Relaxed structures from a DFT study of one Al atom on free-standing monolayer 1H-MoSe2 with O in place of one Se of the upper face

They can include metastable forms and reference structures, such as a clean host or a free molecule. Learned potentials proposed many of the starting structures, and made any amorphous part.

A slab (AlMo27OSe53, net moment 1 μB), relaxed in r2SCAN+rVV10:
82
Lattice="14.8664 8.5831 0 -14.8664 8.5831 0 0 0 17" pbc="T T F"
Se 0.001 0.003 6.215
Se -4.962 2.874 6.403
Se -1.666 2.86 6.366
Se 1.665 2.862 6.367
Se 4.96 2.876 6.403
Se -9.91 5.731 6.399
Se -6.609 5.731 6.413
Se -3.307 5.725 6.409
Se -0.001 5.732 6.394
Se 3.305 5.727 6.408
Se 6.607 5.733 6.413
Se 9.907 5.73 6.399
Se -11.559 8.604 6.369
Se -8.263 8.596 6.413
Se -4.958 8.59 6.418
Se -1.656 8.588 6.413
Se 1.653 8.589 6.413
Se 4.954 8.592 6.418
Se 8.26 8.595 6.412
Se 11.559 8.604 6.367
Se -3.299 11.45 6.412
Se -0.003 11.441 6.4
Se -6.606 11.452 6.415
Se 3.294 11.452 6.413
Se 6.603 11.453 6.415
Se -1.654 14.301 6.373
Se 1.651 14.304 6.373
Mo -1.599 0.926 7.969
Mo 1.601 0.929 7.97
Mo -0.002 3.798 8.024
Mo -11.574 6.709 8.034
Mo 11.57 6.708 8.034
Mo -0.004 15.328 7.96
Mo -6.608 3.823 8.068
Mo -3.295 3.805 8.053
Mo 3.295 3.808 8.053
Mo 6.606 3.824 8.068
Mo -8.268 6.683 8.065
Mo -4.954 6.678 8.071
Mo -1.651 6.672 8.061
Mo 1.65 6.673 8.061
Mo 4.952 6.679 8.071
Mo 8.265 6.684 8.064
Mo -6.612 9.546 8.072
Mo -3.303 9.545 8.072
Mo -0.002 9.543 8.068
Mo 3.3 9.546 8.072
Mo 6.61 9.547 8.072
Mo -9.932 9.554 8.055
Mo 9.93 9.551 8.054
Mo -4.949 12.412 8.064
Mo -1.633 12.409 8.052
Mo 1.625 12.411 8.053
Mo 4.947 12.414 8.065
O -0.001 0 9.052
Se -1.617 2.797 9.676
Se 1.617 2.8 9.675
Se -4.946 2.867 9.717
Se 4.945 2.87 9.717
Se -9.935 5.747 9.709
Se -6.614 5.731 9.725
Se -3.295 5.709 9.718
Se -0.001 5.695 9.703
Se 3.294 5.71 9.719
Se 6.612 5.732 9.724
Se 9.932 5.746 9.708
Se -11.633 8.603 9.692
Se -8.28 8.596 9.717
Se -4.958 8.59 9.727
Se -1.652 8.579 9.723
Se 1.649 8.58 9.723
Se 4.955 8.591 9.727
Se 8.278 8.595 9.717
Se 11.633 8.602 9.69
Se -6.603 11.458 9.723
Se -3.289 11.466 9.718
Se -0.003 11.453 9.723
Se 3.284 11.468 9.716
Se 6.601 11.458 9.724
Se -1.625 14.377 9.694
Se 1.621 14.379 9.695
Al -0.005 16.588 10.785

A slab (AlMo27OSe53, net moment 1 μB), relaxed in r2SCAN+rVV10:
82
Lattice="14.8664 8.5831 0 -14.8664 8.5831 0 0 0 17" pbc="T T F"
Se 0.002 0.005 6.215
Se -4.961 2.865 6.4
Se -1.655 2.866 6.373
Se 1.671 2.858 6.369
Se -9.904 5.721 6.395
Se -6.603 5.725 6.414
Se -3.303 5.715 6.414
Se 0.008 5.723 6.399
Se 3.312 5.718 6.414
Se 6.614 5.724 6.415
Se -11.556 8.598 6.368
Se -8.255 8.587 6.408
Se -4.949 8.583 6.419
Se -1.647 8.581 6.415
Se 1.658 8.582 6.414
Se 4.96 8.583 6.419
Se 8.265 8.59 6.412
Se 11.556 8.588 6.373
Se -9.897 11.445 6.403
Se -6.6 11.443 6.413
Se -3.294 11.443 6.412
Se 0.007 11.437 6.404
Se 3.304 11.445 6.409
Se 6.608 11.443 6.414
Se -4.952 14.302 6.399
Se -1.636 14.296 6.368
Se 1.643 14.299 6.366
Mo -1.596 0.921 7.959
Mo 1.603 0.926 7.97
Mo 0.022 3.794 8.034
Mo -11.58 6.686 8.025
Mo -3.273 15.255 8.034
Mo 0.001 15.324 7.969
Mo -6.604 3.815 8.069
Mo -3.307 3.789 8.054
Mo 3.308 3.792 8.056
Mo -8.264 6.681 8.062
Mo -4.95 6.673 8.073
Mo -1.643 6.666 8.065
Mo 1.653 6.67 8.065
Mo 4.96 6.672 8.072
Mo 8.274 6.68 8.065
Mo -9.921 9.538 8.054
Mo -6.606 9.537 8.072
Mo -3.295 9.539 8.072
Mo 0.006 9.537 8.069
Mo 3.305 9.541 8.072
Mo 6.614 9.538 8.073
Mo 9.928 9.552 8.053
Mo -8.253 12.397 8.068
Mo -4.946 12.404 8.064
Mo -1.631 12.413 8.055
Mo 1.647 12.415 8.054
Mo 4.952 12.405 8.062
O -0.002 0.004 9.052
Se -1.604 2.802 9.695
Se 1.634 2.795 9.691
Se -4.95 2.858 9.724
Se -9.936 5.74 9.704
Se -6.612 5.727 9.723
Se -3.293 5.699 9.717
Se 0.009 5.693 9.709
Se 3.303 5.702 9.718
Se 6.62 5.724 9.724
Se -11.634 8.589 9.676
Se -8.275 8.585 9.72
Se -4.95 8.583 9.728
Se -1.644 8.576 9.724
Se 1.655 8.578 9.725
Se 4.959 8.583 9.728
Se 8.284 8.59 9.718
Se 11.638 8.576 9.694
Se -9.91 11.435 9.718
Se -6.597 11.448 9.725
Se -3.285 11.46 9.718
Se 0.009 11.454 9.717
Se 3.295 11.463 9.719
Se 6.603 11.451 9.724
Se -4.925 14.316 9.708
Se -1.601 14.362 9.69
Se 1.612 14.372 9.677
Al -0.503 0.293 10.785

A slab (AlMo27OSe53, net moment 1 μB), relaxed in r2SCAN+rVV10:
82
Lattice="14.8664 8.5831 0 -14.8664 8.5831 0 0 0 17" pbc="T T F"
Se -0.004 0.023 6.214
Se -4.972 2.881 6.403
Se -1.673 2.877 6.369
Se 1.653 2.886 6.374
Se 4.959 2.885 6.401
Se -9.917 5.738 6.4
Se -6.616 5.743 6.416
Se -3.314 5.737 6.414
Se -0.01 5.743 6.4
Se 3.3 5.735 6.414
Se 6.601 5.745 6.414
Se 9.901 5.74 6.395
Se -11.559 8.607 6.374
Se -8.268 8.609 6.413
Se -4.962 8.602 6.419
Se -1.661 8.601 6.414
Se 1.645 8.6 6.416
Se 4.947 8.602 6.419
Se 8.252 8.606 6.409
Se 11.554 8.618 6.368
Se -6.61 11.463 6.414
Se -3.307 11.464 6.41
Se -0.01 11.456 6.404
Se 3.291 11.462 6.413
Se 6.597 11.462 6.414
Se -1.645 14.317 6.367
Se 1.634 14.315 6.368
Mo -1.604 0.945 7.97
Mo 1.592 0.941 7.959
Mo -0.024 3.813 8.035
Mo 11.578 6.706 8.025
Mo -0.004 15.342 7.969
Mo 3.27 15.273 8.034
Mo -6.616 3.833 8.069
Mo -3.309 3.811 8.056
Mo 3.304 3.81 8.054
Mo 6.602 3.835 8.069
Mo -8.276 6.699 8.065
Mo -4.963 6.691 8.073
Mo -1.655 6.689 8.065
Mo 1.641 6.685 8.066
Mo 4.948 6.692 8.073
Mo 8.261 6.7 8.063
Mo -9.931 9.573 8.053
Mo -6.616 9.557 8.073
Mo -3.308 9.561 8.072
Mo -0.009 9.556 8.069
Mo 3.293 9.558 8.073
Mo 6.604 9.556 8.072
Mo 9.919 9.557 8.054
Mo -4.954 12.424 8.063
Mo -1.65 12.434 8.054
Mo 1.628 12.432 8.055
Mo 4.944 12.423 8.065
O -0.001 0.022 9.052
Se -1.635 2.814 9.692
Se 1.602 2.821 9.695
Se -4.958 2.871 9.718
Se 4.948 2.878 9.725
Se -6.622 5.743 9.724
Se -3.305 5.722 9.718
Se -0.011 5.713 9.709
Se 3.291 5.718 9.717
Se 6.61 5.746 9.724
Se -9.944 5.752 9.709
Se 9.934 5.759 9.704
Se -11.641 8.595 9.694
Se -8.287 8.609 9.719
Se -4.962 8.602 9.729
Se -1.658 8.597 9.726
Se 1.642 8.595 9.725
Se 4.947 8.603 9.729
Se 8.273 8.605 9.72
Se 11.633 8.608 9.676
Se -6.605 11.47 9.724
Se -3.298 11.482 9.719
Se -0.012 11.473 9.718
Se 3.282 11.479 9.718
Se 6.595 11.467 9.725
Se -1.615 14.391 9.677
Se 1.599 14.38 9.691
Al 0.499 0.314 10.786

A slab (AlMo27OSe53, net moment 1 μB), relaxed in r2SCAN+rVV10:
82
Lattice="14.8664 8.5831 0 -14.8664 8.5831 0 0 0 17" pbc="T T F"
Al -0.001 15.098 5.861
Se -0.001 0.107 7.447
Se -1.68 2.888 7.745
Se 1.678 2.888 7.745
Se -11.545 8.619 7.732
Se 11.543 8.619 7.732
Se -1.674 14.262 7.744
Se 1.672 14.262 7.744
Se -4.974 2.875 7.799
Se 4.972 2.875 7.799
Se -9.897 5.722 7.787
Se -6.611 5.723 7.821
Se -3.316 5.726 7.812
Se -0.001 5.733 7.793
Se 3.313 5.726 7.812
Se 6.609 5.723 7.82
Se 9.895 5.722 7.787
Se -8.255 8.588 7.811
Se -4.965 8.574 7.825
Se -1.664 8.564 7.818
Se 1.662 8.564 7.818
Se 4.963 8.574 7.825
Se 8.253 8.588 7.811
Se -6.605 11.441 7.82
Se -3.318 11.415 7.795
Se -0.001 11.381 7.771
Se 3.316 11.415 7.795
Se 6.603 11.441 7.82
Mo -1.567 0.921 9.313
Mo 1.566 0.921 9.314
Mo -0.001 15.448 9.272
Mo -3.305 3.803 9.448
Mo -0.001 3.792 9.407
Mo 3.303 3.803 9.448
Mo -11.575 6.716 9.394
Mo 11.573 6.716 9.394
Mo -9.932 9.546 9.442
Mo 9.93 9.546 9.442
Mo -1.634 12.343 9.429
Mo 1.632 12.343 9.429
Mo 6.611 3.815 9.474
Mo -8.272 6.679 9.465
Mo -4.96 6.669 9.483
Mo -1.655 6.657 9.468
Mo 1.653 6.657 9.468
Mo 4.958 6.669 9.482
Mo 8.27 6.679 9.465
Mo -6.613 9.535 9.479
Mo -3.313 9.532 9.476
Mo -0.001 9.516 9.465
Mo 3.311 9.532 9.476
Mo 6.611 9.535 9.479
Mo -4.939 12.404 9.459
Mo 4.936 12.404 9.459
Mo 8.254 12.398 9.474
O -0.001 0.038 10.3
Se -1.615 2.77 11.049
Se 1.613 2.77 11.049
Se -11.677 8.601 11.043
Se 11.675 8.601 11.043
Se -1.563 14.384 10.988
Se 1.561 14.384 10.988
Se 4.941 2.852 11.115
Se -6.626 5.722 11.132
Se -3.298 5.693 11.127
Se -0.001 5.672 11.104
Se 3.296 5.693 11.127
Se 6.624 5.722 11.132
Se -8.295 8.588 11.12
Se -4.962 8.58 11.139
Se -1.654 8.566 11.126
Se 1.652 8.566 11.126
Se 4.96 8.579 11.139
Se 8.293 8.588 11.12
Se -0.001 11.441 11.109
Se 9.923 11.435 11.115
Se -6.594 11.454 11.126
Se -3.284 11.458 11.118
Se 3.282 11.458 11.118
Se 6.592 11.453 11.126
Se -4.901 14.335 11.094
Se 4.899 14.335 11.094

A slab (AlMo27OSe53, net moment 1 μB), relaxed in r2SCAN+rVV10:
82
Lattice="14.8664 8.5831 0 -14.8664 8.5831 0 0 0 17" pbc="T T F"
Al 1.768 1.021 5.861
Se 14.754 8.519 7.45
Se -1.715 2.847 7.733
Se 1.655 2.889 7.744
Se -11.538 8.573 7.744
Se 11.505 8.582 7.746
Se -1.683 14.257 7.746
Se 1.608 14.258 7.733
Se 4.986 2.879 7.771
Se -6.629 5.714 7.821
Se -3.333 5.712 7.812
Se -0.03 5.723 7.788
Se 3.299 5.735 7.796
Se 6.595 5.728 7.818
Se 9.88 5.705 7.793
Se -8.251 8.574 7.796
Se -4.966 8.568 7.826
Se -1.675 8.568 7.821
Se 1.633 8.57 7.821
Se 4.936 8.582 7.826
Se 8.228 8.578 7.813
Se -6.608 11.431 7.818
Se -3.324 11.421 7.813
Se -0.026 11.41 7.8
Se 3.28 11.425 7.812
Se 6.582 11.433 7.821
Se 9.868 11.44 7.8
Se 4.941 14.279 7.788
Mo 1.47 0.849 9.274
Mo 13.265 9.468 9.315
Mo -0.035 15.338 9.315
Mo -3.325 3.781 9.443
Mo -0.053 3.772 9.395
Mo 3.335 3.811 9.429
Mo 11.56 6.675 9.408
Mo 9.899 9.53 9.449
Mo -9.899 9.567 9.429
Mo -1.664 12.392 9.449
Mo 1.611 12.398 9.443
Mo 3.24 15.235 9.396
Mo 6.602 3.812 9.464
Mo 1.632 6.645 9.459
Mo -8.296 6.675 9.46
Mo -4.975 6.66 9.48
Mo -1.672 6.651 9.466
Mo 4.933 6.672 9.476
Mo 8.251 6.674 9.468
Mo -6.622 9.52 9.476
Mo -3.319 9.525 9.483
Mo -0.021 9.52 9.475
Mo 3.28 9.529 9.48
Mo 6.589 9.53 9.483
Mo -4.961 12.392 9.468
Mo 4.924 12.394 9.466
Mo 8.234 12.389 9.475
O 14.815 8.554 10.301
Se -1.633 2.743 11.045
Se 1.605 2.733 10.99
Se -11.698 8.608 10.99
Se 11.639 8.584 11.05
Se -1.614 14.372 11.05
Se 1.558 14.381 11.045
Se 4.934 2.849 11.109
Se -0.021 5.648 11.095
Se -6.645 5.717 11.127
Se -3.314 5.677 11.121
Se 3.279 5.683 11.118
Se 6.599 5.719 11.125
Se 9.931 5.735 11.104
Se -8.305 8.582 11.118
Se -4.973 8.568 11.139
Se -1.666 8.556 11.133
Se 1.628 8.553 11.126
Se 4.933 8.576 11.139
Se 8.265 8.579 11.127
Se -6.615 11.44 11.126
Se -0.022 11.448 11.116
Se 6.576 11.446 11.133
Se 9.903 11.424 11.116
Se -3.305 11.453 11.127
Se 3.259 11.458 11.121
Se 4.88 14.325 11.095

A slab (AlMo27OSe53, net moment 1 μB), relaxed in r2SCAN+rVV10:
82
Lattice="14.8664 8.5831 0 -14.8664 8.5831 0 0 0 17" pbc="T T F"
Al 0.058 2.215 5.819
Se -0.006 17.131 7.515
Se -1.699 2.849 7.788
Se 1.693 2.85 7.807
Se -3.323 5.732 7.848
Se 0 5.742 7.813
Se 3.322 5.737 7.843
Se -11.553 8.581 7.794
Se 11.543 8.578 7.781
Se -0.003 11.426 7.845
Se -9.881 11.453 7.839
Se 9.884 11.452 7.845
Se -4.965 14.292 7.836
Se -1.643 14.277 7.804
Se 1.64 14.278 7.804
Se 4.956 14.296 7.841
Se -6.617 5.723 7.867
Se 6.614 5.726 7.864
Se -8.261 8.583 7.86
Se -4.962 8.583 7.871
Se -1.66 8.581 7.86
Se 1.657 8.585 7.861
Se 4.959 8.589 7.871
Se 8.256 8.584 7.857
Se -6.601 11.437 7.865
Se -3.305 11.435 7.856
Se 3.3 11.44 7.86
Se 6.599 11.442 7.866
Mo -0.018 3.811 9.435
Mo -13.32 9.438 9.367
Mo 13.301 9.451 9.353
Mo -0.002 15.348 9.393
Mo -3.317 3.81 9.491
Mo 3.333 3.82 9.488
Mo -8.278 6.675 9.514
Mo -4.958 6.67 9.521
Mo -1.655 6.66 9.5
Mo 1.659 6.66 9.499
Mo 4.956 6.675 9.52
Mo 8.274 6.677 9.511
Mo -6.615 9.534 9.525
Mo -3.304 9.537 9.523
Mo -0.003 9.531 9.513
Mo 3.3 9.541 9.523
Mo 6.615 9.538 9.525
Mo 9.937 9.537 9.487
Mo -9.934 9.55 9.491
Mo -8.253 12.396 9.516
Mo -4.947 12.399 9.513
Mo -1.642 12.401 9.494
Mo 1.632 12.405 9.496
Mo 4.945 12.404 9.516
Mo 8.253 12.395 9.519
Mo -3.287 15.266 9.452
Mo 3.276 15.264 9.46
O -0.016 17.143 10.363
Se -1.611 2.753 11.07
Se 1.612 2.762 11.062
Se 0 5.671 11.134
Se -11.674 8.595 11.098
Se 11.673 8.589 11.092
Se -4.915 14.323 11.149
Se -1.596 14.375 11.103
Se 1.589 14.377 11.109
Se -4.94 2.851 11.158
Se 4.942 2.857 11.162
Se -6.621 5.722 11.175
Se -3.294 5.696 11.164
Se 3.297 5.699 11.165
Se 6.62 5.724 11.172
Se -8.297 8.588 11.165
Se -4.959 8.58 11.181
Se -1.651 8.564 11.168
Se 1.648 8.566 11.167
Se 4.957 8.584 11.18
Se 8.295 8.587 11.164
Se -6.601 11.448 11.176
Se 6.6 11.449 11.179
Se -3.287 11.46 11.17
Se -0.005 11.452 11.162
Se 3.281 11.463 11.171
Se 4.91 14.326 11.154

A slab (AlMo27OSe53, net moment 1 μB), relaxed in r2SCAN+rVV10:
82
Lattice="14.8664 8.5831 0 -14.8664 8.5831 0 0 0 17" pbc="T T F"
Se -0.217 16.983 6.642
Se -1.944 14.109 6.732
Se 1.701 3.186 6.797
Se -1.569 2.812 6.95
Se 5.006 2.946 6.937
Se -9.731 5.67 6.879
Se 9.772 5.687 6.903
Se 0.011 5.849 6.931
Se 3.348 5.89 6.935
Se -11.444 8.545 6.912
Se 8.251 8.614 6.949
Se 11.485 8.559 6.896
Se -3.381 11.373 6.937
Se -0.005 11.473 6.93
Se 1.63 14.415 6.929
Se -4.904 2.874 6.958
Se -6.526 5.721 6.974
Se -3.252 5.708 6.973
Se 6.58 5.78 6.955
Se -8.223 8.588 6.969
Se -4.95 8.555 6.97
Se -1.653 8.615 6.96
Se 1.668 8.671 6.961
Se 4.972 8.681 6.96
Se -6.629 11.427 6.957
Se 3.317 11.522 6.957
Se 6.665 11.463 6.973
Mo -0.489 15.09 8.414
Al 2.224 1.697 8.521
Mo -13.394 7.956 8.46
Mo 13.238 9.369 8.497
Mo -3.423 15.179 8.527
Mo -6.543 3.822 8.633
Mo -3.23 3.779 8.611
Mo 6.62 3.865 8.615
Mo 0.024 3.969 8.582
Mo 3.414 4.02 8.597
Mo -11.246 6.582 8.589
Mo -8.188 6.655 8.631
Mo -4.899 6.663 8.639
Mo -1.627 6.722 8.623
Mo 8.226 6.706 8.605
Mo 1.673 6.771 8.615
Mo 4.968 6.793 8.624
Mo -6.591 9.528 8.631
Mo -3.321 9.52 8.625
Mo 9.918 9.54 8.599
Mo -9.843 9.631 8.608
Mo -0.005 9.597 8.61
Mo 3.318 9.628 8.621
Mo 6.635 9.575 8.629
Mo -5 12.389 8.599
Mo -1.73 12.366 8.564
Mo 5.01 12.43 8.624
Mo 1.625 12.462 8.58
O -0.294 16.841 9.508
Se 1.558 14.503 10.12
Se -1.518 2.716 10.183
Se 11.593 8.523 10.2
Se -11.573 8.579 10.214
Se -0.017 11.519 10.242
Se -4.88 2.846 10.275
Se 4.989 2.945 10.277
Se 1.687 3.108 10.323
Se -6.532 5.717 10.3
Se -3.235 5.686 10.281
Se 9.844 5.717 10.252
Se 0.019 5.81 10.284
Se 6.598 5.78 10.277
Se 3.338 5.864 10.293
Se -8.251 8.599 10.283
Se -4.944 8.569 10.298
Se -1.641 8.623 10.283
Se 8.284 8.605 10.278
Se 1.658 8.672 10.274
Se 4.966 8.68 10.293
Se -3.345 11.428 10.26
Se -6.615 11.451 10.277
Se 3.281 11.547 10.262
Se 6.658 11.464 10.288
Se -1.839 14.242 10.271
Se -9.775 5.691 10.358

A slab (AlMo27OSe53, net moment 1 μB), relaxed in r2SCAN+rVV10:
82
Lattice="14.8664 8.5831 0 -14.8664 8.5831 0 0 0 17" pbc="T T F"
Se 14.523 8.414 6.331
Se 1.755 3.23 6.413
Se -1.777 2.91 6.642
Se 11.384 8.571 6.702
Se -1.724 14.225 6.74
Se 9.834 5.693 6.819
Se -3.311 5.784 6.828
Se -0.018 5.837 6.766
Se 3.341 5.826 6.837
Se 8.175 8.584 6.84
Se 9.84 11.47 6.811
Se -6.601 5.747 6.917
Se 6.566 5.719 6.886
Se -4.935 8.603 6.893
Se -1.625 8.649 6.877
Se 4.921 8.636 6.91
Se 1.659 8.656 6.902
Se -9.87 11.365 6.943
Se -6.618 11.434 6.905
Se -3.305 11.445 6.881
Se 0.053 11.513 6.922
Se 6.582 11.459 6.913
Se -9.855 5.73 6.97
Se -8.247 8.569 6.991
Se 3.281 11.519 6.969
Se 1.734 14.425 7.019
Se -11.647 8.622 7.381
Al 0.97 1.363 7.461
Mo 13.1 9.527 8.24
Mo -0.07 3.821 8.271
Mo -3.316 3.819 8.42
Mo 3.328 3.884 8.44
Mo 11.515 6.683 8.411
Mo -0.233 15.346 8.398
Mo -6.594 3.817 8.542
Mo -4.916 6.687 8.542
Mo -1.635 6.701 8.49
Mo 1.643 6.691 8.496
Mo 8.231 6.688 8.508
Mo 9.86 9.54 8.453
Mo -3.277 9.553 8.548
Mo -4.96 12.413 8.527
Mo -1.658 12.438 8.524
Mo 6.606 3.83 8.567
Mo -8.193 6.649 8.646
Mo 4.938 6.716 8.552
Mo -6.549 9.537 8.584
Mo 6.596 9.541 8.554
Mo 0.005 9.587 8.565
Mo 3.291 9.58 8.593
Mo 4.986 12.398 8.62
Mo 1.637 12.497 8.614
Mo -9.769 9.537 8.744
Mo -11.328 6.598 8.782
Mo -13.209 8.503 9.429
O 14.551 8.543 9.373
Se 1.614 2.495 9.746
Se -1.62 2.78 9.967
Se 11.584 8.612 10.035
Se -4.906 2.845 10.131
Se 0.005 5.608 10.076
Se -3.248 5.682 10.142
Se 9.913 5.765 10.14
Se -1.726 14.391 10.14
Se 4.923 2.951 10.236
Se -6.5 5.69 10.239
Se 3.262 5.712 10.168
Se 6.605 5.756 10.2
Se -4.882 8.581 10.222
Se -1.629 8.575 10.197
Se 1.632 8.571 10.207
Se 4.947 8.602 10.232
Se 8.277 8.586 10.172
Se 6.662 11.413 10.233
Se -6.584 11.478 10.215
Se -3.296 11.479 10.191
Se -0.024 11.512 10.229
Se -8.072 8.569 10.318
Se 3.277 11.491 10.265
Se 1.529 14.584 10.257
Se 5.137 14.183 10.383
Se -11.082 8.421 10.669

A slab (AlMo27OSe53, net moment 1 μB), relaxed in r2SCAN+rVV10:
82
Lattice="14.8664 8.5831 0 -14.8664 8.5831 0 0 0 17" pbc="T T F"
Se 0.047 0.244 6.617
Se 1.698 3.027 6.838
Se -4.913 2.864 6.943
Se 4.935 2.915 6.932
Se -1.653 2.982 6.857
Se -3.305 5.762 6.945
Se 0.007 5.828 6.922
Se 3.313 5.814 6.935
Se 11.636 8.581 6.935
Se -11.522 8.661 6.879
Se -3.548 11.304 6.87
Se -6.717 11.416 6.948
Se 3.487 11.383 6.883
Se -1.874 14.156 6.92
Se 1.754 14.262 6.938
Se -9.877 5.72 6.954
Se -6.603 5.707 6.953
Se 6.594 5.743 6.951
Se 9.829 5.674 6.959
Se -5.025 8.536 6.965
Se -8.284 8.578 6.952
Se -1.666 8.637 6.965
Se 5.012 8.593 6.969
Se 8.313 8.589 6.963
Se 1.656 8.669 6.965
Se 6.692 11.435 6.958
Se -0.022 11.571 7.037
Mo -1.528 1.097 8.474
Mo 1.675 1.142 8.458
Mo 0.021 3.89 8.535
Al 0.43 16.049 8.544
Mo -6.551 3.81 8.618
Mo -3.268 3.847 8.588
Mo 6.555 3.837 8.613
Mo 3.291 3.903 8.58
Mo -8.25 6.67 8.614
Mo -4.974 6.651 8.62
Mo -1.656 6.723 8.603
Mo 1.663 6.75 8.601
Mo 4.967 6.698 8.619
Mo 8.239 6.677 8.618
Mo 11.473 6.651 8.599
Mo -11.502 6.781 8.58
Mo -6.671 9.522 8.623
Mo -3.392 9.492 8.627
Mo 6.673 9.543 8.626
Mo 9.992 9.547 8.6
Mo -9.938 9.586 8.588
Mo -0.013 9.583 8.625
Mo 3.364 9.555 8.628
Mo -2.103 12.211 8.625
Mo -5.084 12.314 8.622
Mo 2.017 12.297 8.627
Mo 5.042 12.368 8.622
Mo -0.091 13.679 8.622
O 0.056 0.307 9.534
Se -1.581 2.892 10.217
Se 1.635 2.927 10.216
Se 0.009 5.762 10.235
Se 11.749 8.602 10.187
Se -11.642 8.69 10.212
Se -0.017 11.57 10.218
Se -4.88 2.858 10.264
Se 4.9 2.903 10.256
Se -9.903 5.745 10.258
Se -6.607 5.707 10.284
Se -3.285 5.732 10.266
Se 6.592 5.737 10.284
Se 9.844 5.687 10.267
Se 3.293 5.777 10.268
Se -5.029 8.53 10.285
Se -8.321 8.585 10.269
Se -1.663 8.612 10.273
Se 1.652 8.642 10.272
Se 5.012 8.584 10.282
Se 8.34 8.592 10.271
Se -6.727 11.419 10.293
Se 6.697 11.441 10.29
Se -1.873 14.183 10.302
Se 1.748 14.316 10.264
Se -3.548 11.306 10.383
Se 3.488 11.388 10.373

A slab (AlMo27OSe53, net moment 1 μB), relaxed in r2SCAN+rVV10:
82
Lattice="14.8664 8.5831 0 -14.8664 8.5831 0 0 0 17" pbc="T T F"
Se -0.406 16.834 6.381
Se 1.781 3.403 6.517
Al 1.082 1.299 6.934
Se -1.691 2.866 6.908
Se -0.017 5.824 7.026
Se 11.444 8.559 6.97
Se -1.711 14.183 7.01
Se -6.622 5.735 7.124
Se -3.316 5.743 7.059
Se 6.615 5.736 7.109
Se 3.379 5.839 7.081
Se -8.261 8.579 7.146
Se -4.952 8.578 7.118
Se -1.648 8.61 7.101
Se 1.669 8.629 7.108
Se 4.964 8.626 7.132
Se 8.225 8.586 7.091
Se -9.848 11.435 7.098
Se -6.595 11.427 7.117
Se -3.313 11.414 7.108
Se 0.017 11.44 7.116
Se 3.31 11.466 7.146
Se 6.599 11.458 7.129
Se 9.874 11.454 7.051
Se -4.996 14.271 7.065
Se 1.685 14.302 7.117
Se -9.913 5.735 7.154
Se -11.656 8.644 7.338
Mo 0.029 3.803 8.531
Mo 13.241 9.45 8.467
Mo -0.107 15.284 8.586
Mo -3.283 3.788 8.66
Mo 3.346 3.863 8.658
Mo -1.653 6.677 8.723
Mo 1.663 6.694 8.724
Mo 9.912 9.539 8.704
Mo -3.311 15.244 8.663
Mo -6.593 3.816 8.764
Mo 6.631 3.829 8.767
Mo -8.255 6.675 8.811
Mo -4.941 6.663 8.762
Mo 4.982 6.714 8.781
Mo 8.271 6.684 8.753
Mo -6.587 9.527 8.787
Mo -3.297 9.526 8.776
Mo 0.004 9.539 8.775
Mo -9.853 9.574 8.826
Mo 3.308 9.557 8.796
Mo 6.621 9.552 8.785
Mo -4.949 12.394 8.762
Mo -1.661 12.382 8.755
Mo 1.637 12.415 8.786
Mo 4.969 12.406 8.806
Mo 3.334 15.239 8.847
Mo -13.32 9.207 9.255
O -0.189 17.051 9.617
Se -1.558 2.741 10.187
Se 1.642 2.868 10.3
Se 0.007 5.629 10.303
Se 11.671 8.6 10.268
Se -1.645 14.36 10.347
Se -4.892 2.85 10.369
Se 4.941 2.931 10.403
Se -6.576 5.71 10.438
Se -3.266 5.657 10.373
Se 3.302 5.711 10.382
Se 6.636 5.738 10.429
Se 9.949 5.746 10.387
Se -4.931 8.56 10.436
Se -1.64 8.552 10.421
Se 1.648 8.564 10.427
Se 8.308 8.593 10.411
Se -3.298 11.446 10.429
Se 6.641 11.449 10.447
Se -6.591 11.452 10.432
Se -0.011 11.45 10.434
Se 1.527 14.393 10.382
Se -8.212 8.593 10.472
Se 4.969 8.603 10.453
Se 3.289 11.47 10.455
Se 4.979 14.281 10.49
Se -11.391 8.52 10.619
